Relaxed structures: Cmcm NbB(010) on Pnma TiSi(210)

9 cells of NbB(010) on 2 of TiSi(210), with [001] along [1-20]; the film is strained by +2.6% and +1.0% in the plane and −0.7% along its normal. The learned potential PET-MAD placed the film on the substrate, for up to three pairs of terminations. DFT then relaxed up to 6 Å on each side of the interface, with the rest of the substrate held and the rest of the film rigid, and the same atoms of each slab alone.

The interface (54 B, 54 Nb, 40 Si and 40 Ti atoms), relaxed in r2SCAN+rVV10:
188
Lattice="0 9.7399 0 -9.9762 0 0 0 0 38.4" pbc="T T F"
Si -9.239 1.668 7.375
Si -4.251 1.668 7.375
Si -8.221 6.538 7.374
Si -3.233 6.538 7.374
Ti -8.096 4.033 7.814
Ti -3.108 4.033 7.814
Ti -9.363 8.901 7.812
Ti -4.375 8.901 7.812
Si -5.653 3.433 8.088
Si -0.665 3.433 8.088
Si -6.817 8.303 8.086
Si -1.829 8.303 8.086
Ti -6.835 1.139 8.231
Ti -1.847 1.139 8.231
Ti -5.636 6.01 8.233
Ti -0.648 6.01 8.233
Ti -9.322 1.777 10.043
Ti -4.334 1.777 10.043
Si -9.316 4.338 9.957
Si -4.328 4.338 9.957
Ti -8.137 6.647 10.043
Ti -3.149 6.647 10.043
Si -8.144 9.208 9.956
Si -3.156 9.208 9.956
Ti -6.868 3.752 10.554
Ti -1.88 3.752 10.554
Ti -5.604 8.623 10.554
Ti -0.616 8.623 10.554
Si -6.733 1.203 10.734
Si -1.745 1.203 10.734
Si -5.738 6.073 10.734
Si -0.75 6.073 10.734
Si -8.204 2.121 12.349
Si -3.216 2.121 12.349
Si -9.254 6.991 12.349
Si -4.266 6.991 12.349
Ti -9.337 4.425 12.495
Ti -4.349 4.425 12.495
Ti -8.121 9.295 12.495
Ti -3.133 9.295 12.495
Ti -5.627 1.549 12.986
Ti -0.639 1.549 12.986
Ti -6.843 6.419 12.986
Ti -1.855 6.419 12.986
Si -6.746 3.851 13.141
Si -5.707 8.723 13.12
Si -0.692 8.722 13.059
Si -1.788 3.862 13.176
Si -8.256 4.804 14.702
Si -9.252 9.66 14.739
Si -4.277 9.651 14.774
Ti -8.109 2.238 14.908
Ti -3.14 2.26 14.941
Si -3.241 4.82 14.868
Ti -4.398 7.102 14.938
Ti -9.395 7.116 14.957
Ti -1.86 9.108 15.182
Ti -6.858 9.079 15.378
Si -5.686 1.667 15.539
Si -0.676 1.673 15.49
Ti -5.686 4.243 15.507
Ti -0.678 4.264 15.536
Si -6.863 6.522 15.521
Si -1.903 6.586 15.694
Si -9.293 2.582 17.237
Ti -8.241 4.883 17.155
Ti -4.315 0.026 17.291
Ti -9.33 0.062 17.266
Si -4.382 2.645 17.306
Si -8.241 7.437 17.427
Si -1.842 9.223 17.535
Ti -1.935 2.016 17.563
Ti -3.147 4.893 17.566
Ti -6.871 1.845 17.724
Ti -5.752 6.811 17.702
Ti -0.634 6.987 17.919
Si -6.726 9.153 17.905
Si -6.166 4.292 18.381
Si -0.55 4.356 18.364
Si -3.388 7.403 18.525
Nb -8.447 2.733 19.838
Nb -8.402 5.865 19.832
Nb -4.967 2.62 19.939
Nb -8.386 9.044 19.892
Nb -5.11 9.061 19.945
Nb -1.756 9.176 19.965
Nb -1.777 2.702 20.078
Nb -4.985 5.837 20.082
Nb -1.809 5.88 20.087
B -6.743 1.026 20.711
B -0.095 7.504 20.701
B -3.399 1 20.813
B -0.076 1.029 20.77
B -6.724 4.249 20.784
B -0.088 4.286 20.801
B -6.725 7.453 20.774
B -3.406 7.526 20.823
B -3.409 4.233 20.872
B -6.736 2.634 21.659
B -0.059 2.629 21.733
B -6.742 5.864 21.727
B -0.071 5.882 21.728
B -6.752 9.117 21.7
B -0.066 9.134 21.702
B -3.418 2.618 21.82
B -3.419 9.134 21.767
B -3.399 5.878 21.859
Nb -8.386 1.014 22.448
Nb -5.093 1.007 22.475
Nb -1.73 1.005 22.515
Nb -5.076 4.247 22.523
Nb -1.734 4.247 22.536
Nb -8.387 4.253 22.487
Nb -8.397 7.486 22.461
Nb -5.092 7.51 22.513
Nb -1.722 7.52 22.507
Nb -6.733 2.631 24.326
Nb -3.405 2.627 24.348
Nb -0.074 2.634 24.332
Nb -6.736 5.878 24.335
Nb -3.407 5.883 24.348
Nb -0.075 5.883 24.33
Nb -6.739 9.123 24.323
Nb -3.405 9.128 24.339
Nb -0.071 9.126 24.327
B -8.393 1.009 25.06
B -5.068 1.009 25.06
B -1.742 1.009 25.06
B -8.393 4.256 25.06
B -5.068 4.256 25.06
B -1.742 4.256 25.06
B -8.393 7.502 25.06
B -5.068 7.502 25.06
B -1.742 7.502 25.06
B -8.393 2.634 26.106
B -5.068 2.634 26.106
B -1.742 2.634 26.106
B -8.393 5.88 26.106
B -5.068 5.88 26.106
B -1.742 5.88 26.106
B -8.393 9.127 26.106
B -5.068 9.127 26.106
B -1.742 9.127 26.106
Nb -6.73 1.011 26.828
Nb -3.405 1.011 26.828
Nb -0.079 1.011 26.828
Nb -6.73 4.258 26.828
Nb -3.405 4.258 26.828
Nb -0.079 4.258 26.828
Nb -6.73 7.504 26.828
Nb -3.405 7.504 26.828
Nb -0.079 7.504 26.828
Nb -8.393 2.632 28.651
Nb -5.067 2.632 28.651
Nb -1.742 2.632 28.651
Nb -8.393 5.878 28.651
Nb -5.067 5.878 28.651
Nb -1.742 5.878 28.651
Nb -8.393 9.125 28.651
Nb -5.067 9.125 28.651
Nb -1.742 9.125 28.651
B -6.731 1.01 29.377
B -3.405 1.01 29.377
B -0.08 1.01 29.377
B -6.731 4.256 29.377
B -3.405 4.256 29.377
B -0.08 4.256 29.377
B -6.731 7.503 29.377
B -3.405 7.503 29.377
B -0.08 7.503 29.377
B -6.731 2.629 30.382
B -3.406 2.629 30.382
B -0.081 2.629 30.382
B -6.731 5.876 30.382
B -3.406 5.876 30.382
B -0.081 5.876 30.382
B -6.731 9.123 30.382
B -3.406 9.123 30.382
B -0.081 9.123 30.382
Nb -8.393 1.006 31.081
Nb -5.068 1.006 31.081
Nb -1.742 1.006 31.081
Nb -8.393 4.253 31.081
Nb -5.068 4.253 31.081
Nb -1.742 4.253 31.081
Nb -8.393 7.499 31.081
Nb -5.068 7.499 31.081
Nb -1.742 7.499 31.081

The strained slab of Cmcm NbB(010) alone (54 B and 54 Nb atoms), relaxed in r2SCAN+rVV10:
108
Lattice="0 9.7399 0 -9.9762 0 0 0 0 24" pbc="T T F"
Nb -8.363 2.637 6.451
Nb -5.038 2.637 6.451
Nb -1.713 2.637 6.451
Nb -8.363 5.883 6.451
Nb -5.038 5.883 6.451
Nb -1.713 5.883 6.451
Nb -8.363 9.13 6.451
Nb -5.038 9.13 6.451
Nb -1.713 9.13 6.451
B -6.701 1.013 7.172
B -3.375 1.013 7.172
B -0.05 1.013 7.172
B -6.701 4.26 7.172
B -3.375 4.26 7.172
B -0.05 4.26 7.172
B -6.701 7.506 7.172
B -3.375 7.507 7.172
B -0.05 7.507 7.172
B -6.701 2.638 8.156
B -3.375 2.638 8.156
B -0.05 2.638 8.156
B -6.701 5.884 8.156
B -3.375 5.884 8.156
B -0.05 5.884 8.156
B -6.701 9.131 8.156
B -3.375 9.131 8.156
B -0.05 9.131 8.156
Nb -8.363 1.014 8.897
Nb -5.038 1.014 8.897
Nb -1.713 1.014 8.897
Nb -8.363 4.261 8.897
Nb -5.038 4.261 8.897
Nb -1.713 4.261 8.897
Nb -8.363 7.508 8.897
Nb -5.038 7.508 8.897
Nb -1.713 7.508 8.897
Nb -6.701 2.638 10.762
Nb -3.375 2.638 10.762
Nb -0.05 2.638 10.762
Nb -6.701 5.884 10.762
Nb -3.375 5.884 10.762
Nb -0.05 5.884 10.762
Nb -6.701 9.131 10.762
Nb -3.375 9.131 10.762
Nb -0.05 9.131 10.762
B -8.363 1.014 11.478
B -5.038 1.014 11.478
B -1.713 1.014 11.478
B -8.363 4.261 11.478
B -5.038 4.261 11.478
B -1.713 4.261 11.478
B -8.363 7.507 11.478
B -5.038 7.507 11.478
B -1.713 7.507 11.478
B -8.364 2.639 12.524
B -5.038 2.639 12.524
B -1.713 2.639 12.524
B -8.364 5.885 12.524
B -5.038 5.885 12.524
B -1.713 5.885 12.524
B -8.364 9.132 12.524
B -5.038 9.132 12.524
B -1.713 9.132 12.524
Nb -6.7 1.016 13.247
Nb -3.375 1.016 13.247
Nb -0.05 1.016 13.247
Nb -6.7 4.263 13.247
Nb -3.375 4.263 13.247
Nb -0.05 4.263 13.247
Nb -6.7 7.509 13.247
Nb -3.375 7.509 13.247
Nb -0.05 7.509 13.247
Nb -8.363 2.637 15.069
Nb -5.037 2.637 15.069
Nb -1.712 2.637 15.069
Nb -8.363 5.883 15.069
Nb -5.037 5.883 15.069
Nb -1.712 5.883 15.069
Nb -8.363 9.13 15.069
Nb -5.037 9.13 15.069
Nb -1.712 9.13 15.069
B -6.701 1.015 15.795
B -3.376 1.015 15.795
B -0.05 1.015 15.795
B -6.701 4.261 15.795
B -3.376 4.261 15.795
B -0.05 4.261 15.795
B -6.701 7.508 15.795
B -3.376 7.508 15.795
B -0.05 7.508 15.795
B -6.702 2.634 16.8
B -3.376 2.634 16.8
B -0.051 2.634 16.8
B -6.702 5.881 16.8
B -3.376 5.881 16.8
B -0.051 5.881 16.8
B -6.702 9.127 16.8
B -3.376 9.127 16.8
B -0.051 9.127 16.8
Nb -8.364 1.011 17.499
Nb -5.038 1.011 17.499
Nb -1.713 1.011 17.499
Nb -8.364 4.258 17.499
Nb -5.038 4.258 17.499
Nb -1.713 4.258 17.499
Nb -8.364 7.504 17.499
Nb -5.038 7.504 17.499
Nb -1.713 7.504 17.499
